Relaxed surfaces of Cs3ScB2O6 (P21)

Miller indices refer to the conventional cell with roughly a = 8.2 Å, b = 7.2 Å, c = 8.2 Å, beta = 86.0°. A slab's termination, or an adsorbate's site, needn't be the most stable one. Unless it was free, the lattice is the bulk crystal's, which may come from another functional.

A (001) slab (8 B, 12 Cs, 24 O and 4 Sc atoms), relaxed in r2SCAN:
48
Lattice="7.1899 0 0 0 8.2187 0 0 0 31.1587" pbc="T T F"
Cs 0.937 2.926 8.209
Cs 4.43 0.893 8.667
O 3.553 3.722 8.994
B 3.106 4.919 9.408
O 3.816 6.123 9.429
O 1.682 0.334 9.607
O 1.816 5.075 10.012
B 0.575 0.397 10.407
O 6.804 1.375 10.38
Sc 2.435 6.907 10.72
Cs 6.094 4.922 10.963
O 0.454 7.64 11.413
O 4.1 0.012 11.538
Cs 2.533 2.78 11.978
Sc 6.043 0.722 12.258
O 3.153 6.362 12.623
B 4.129 7.323 12.612
O 5.454 2.587 12.882
B 6.716 2.739 13.502
O 5.173 7.45 13.492
O 0.215 1.514 13.589
O 0.022 3.915 13.919
Cs 0.841 6.705 14.497
Cs 4.511 4.742 14.785
Cs 0.916 2.384 16.374
Cs 4.436 0.42 16.662
O 3.617 3.21 17.24
O 3.809 5.612 17.57
B 3.122 4.387 17.657
O 1.578 7.895 17.667
O 1.859 4.539 18.277
O 6.748 0.764 18.535
B 0.534 8.021 18.547
Sc 2.448 6.403 18.901
Cs 6.128 4.345 19.18
O 0.505 7.113 19.621
O 4.049 7.704 19.746
Cs 2.499 2.203 20.195
Sc 6.03 0.218 20.438
O 3.209 5.751 20.779
B 4.17 6.728 20.751
O 5.411 2.05 21.146
O 5.277 6.792 21.552
O 0.221 1.002 21.73
B 6.701 2.206 21.751
O 7.148 3.403 22.165
Cs 0.835 6.233 22.492
Cs 4.532 4.199 22.95

A (102) slab (12 B, 18 Cs, 36 O and 6 Sc atoms), relaxed in r2SCAN with the first 30 atoms held:
72
Lattice="7.1899 0 0 0 17.8723 0 0 0 30.3834" pbc="T T F"
B 4.133 12.174 12.72
O 1.601 4.402 13.199
O 3.157 11.339 13.186
O 6.752 5.74 13.436
O 5.196 12.677 13.423
B 0.539 4.905 13.903
O 3.81 2.335 14.164
Cs 2.539 7.781 14.237
Cs 0.905 16.792 14.551
Cs 0.834 12.481 14.671
B 3.12 1.285 14.795
O 3.605 0.043 14.951
Sc 2.452 3.653 14.992
O 4.085 5.175 15.106
O 5.46 8.063 15.091
O 1.865 1.709 15.292
O 0.49 4.597 15.278
Sc 6.046 6.118 15.392
O 0.01 9.729 15.433
B 6.715 8.486 15.589
Cs 4.429 15.163 15.712
Cs 4.5 10.852 15.832
Cs 6.134 1.991 16.146
O 0.215 7.436 16.219
B 4.133 4.867 16.481
O 3.157 4.031 16.947
O 1.601 14.967 16.96
O 5.196 5.369 17.185
O 6.752 16.305 17.197
B 0.539 15.47 17.664
Cs 4.546 11.479 8.485
O 1.73 11.826 9.535
O 6.754 12.978 9.688
B 0.578 12.206 10.167
O 3.812 9.562 10.49
Cs 2.429 14.881 10.507
Cs 0.848 6.226 10.8
B 3.072 8.496 11.005
O 3.488 7.225 11.152
Sc 2.42 10.895 11.276
O 4.087 12.449 11.339
O 5.343 15.338 11.426
O 1.797 8.928 11.477
O 0.478 11.84 11.538
Sc 6.034 13.417 11.609
O 7.025 17.066 11.842
B 6.61 15.801 11.869
Cs 4.482 0.29 12.021
Cs 4.367 4.666 12.097
Cs 6.103 9.329 12.397
O 0.211 14.733 12.375
Cs 2.508 0.443 17.986
O 3.806 12.911 18.009
Cs 0.772 5.105 18.286
Cs 0.887 9.482 18.362
O 3.43 10.577 18.542
B 3.015 11.843 18.515
Sc 2.439 14.227 18.774
O 4.073 15.804 18.846
O 5.392 0.843 18.906
O 1.748 12.306 18.957
O 0.492 15.195 19.045
Sc 6.015 16.749 19.108
O 7.083 2.546 19.231
B 6.667 1.275 19.379
Cs 4.443 3.546 19.583
O 0.217 0.21 19.894
Cs 6.024 12.763 19.877
B 4.173 15.438 20.216
O 3.159 14.666 20.695
O 5.325 15.818 20.848
Cs 0.951 16.165 21.898

A (101) slab (8 B, 12 Cs, 24 O and 4 Sc atoms), relaxed in r2SCAN:
48
Lattice="7.1899 0 0 0 11.2143 0 0 0 28.2868" pbc="T T F"
Cs 4.437 7.195 8.504
O 6.709 8.707 9.357
O 1.718 7.629 9.519
Cs 2.382 10.829 9.497
Cs 4.637 3.096 9.569
O 7.104 1.834 9.822
B 0.556 8.133 10.028
O 5.302 0.229 10.251
B 6.604 0.752 10.421
O 3.845 5.776 10.954
O 4.041 8.741 11.121
Sc 6.005 9.681 11.072
O 0.172 11.176 11.33
O 0.468 8.171 11.447
Sc 2.434 7.256 11.465
B 3.203 4.922 11.865
O 3.723 3.763 12.305
O 1.965 5.452 12.303
Cs 0.979 2.641 12.418
B 4.128 8.831 12.528
Cs 6.171 5.969 13.04
O 5.208 9.501 13.031
O 3.159 8.167 13.226
Cs 4.459 1.382 13.98
Cs 0.864 9.769 14.307
O 6.754 2.985 15.06
Cs 2.576 5.183 15.247
O 1.613 1.651 15.255
B 0.533 2.321 15.759
Cs 4.574 8.511 15.869
O 5.56 5.699 15.984
O 0.128 7.389 15.982
B 6.798 6.23 16.422
O 4.063 2.98 16.84
Sc 6.029 3.896 16.822
O 3.767 11.19 16.957
Sc 2.41 1.471 17.215
O 0.446 2.411 17.166
O 0.25 5.376 17.333
B 3.009 10.4 17.866
O 1.707 10.923 18.036
B 4.151 3.019 18.259
O 3.509 9.318 18.465
Cs 1.042 8.056 18.718
Cs 5.977 0.323 18.79
O 5.313 3.523 18.768
O 3.114 2.445 18.93
Cs 0.842 3.957 19.783

A (100) slab (8 B, 12 Cs, 24 O and 4 Sc atoms), relaxed in r2SCAN:
48
Lattice="7.1899 0 0 0 8.1974 0 0 0 33.2775" pbc="T T F"
O 5.797 0.278 9.224
Cs 1.033 1.435 9.267
Cs 2.504 5.489 9.772
B 6.051 7.303 9.797
O 5.167 6.214 9.861
O 0.041 7.029 10.575
O 6.959 3.594 10.901
Sc 6.156 5.472 11.44
Cs 4.762 1.595 11.635
B 0.743 3.639 11.859
O 1.77 2.748 12.032
O 4.258 4.726 12.279
O 0.741 4.771 12.698
O 5.397 6.655 13.043
B 4.316 5.83 13.158
Sc 2.605 3.997 13.545
Cs 0.982 7.787 13.604
O 3.31 5.912 14.082
O 3.937 2.686 14.445
O 1.965 3.46 15.426
Cs 6.271 4.425 15.549
B 3.228 2.856 15.645
Cs 4.601 8.154 15.587
O 0.105 7.311 16.418
O 3.7 2.53 16.859
B 6.823 6.985 17.633
Cs 1.006 1.687 17.69
Cs 2.676 5.416 17.728
O 5.56 6.381 17.851
O 0.342 7.156 18.832
O 6.905 3.929 19.196
Cs 4.577 2.055 19.673
Sc 6.2 5.844 19.733
B 0.721 4.012 20.12
O 1.802 3.186 20.235
O 4.336 5.07 20.579
O 0.663 5.115 20.999
O 5.365 7.094 21.246
B 4.338 6.202 21.419
Cs 1.167 0.048 21.642
Sc 2.561 4.369 21.837
O 3.364 6.247 22.376
O 3.636 2.812 22.702
O 1.572 3.627 23.416
B 2.456 2.538 23.48
Cs 6.099 4.352 23.506
Cs 4.627 0.209 24.01
O 2.202 1.366 24.053
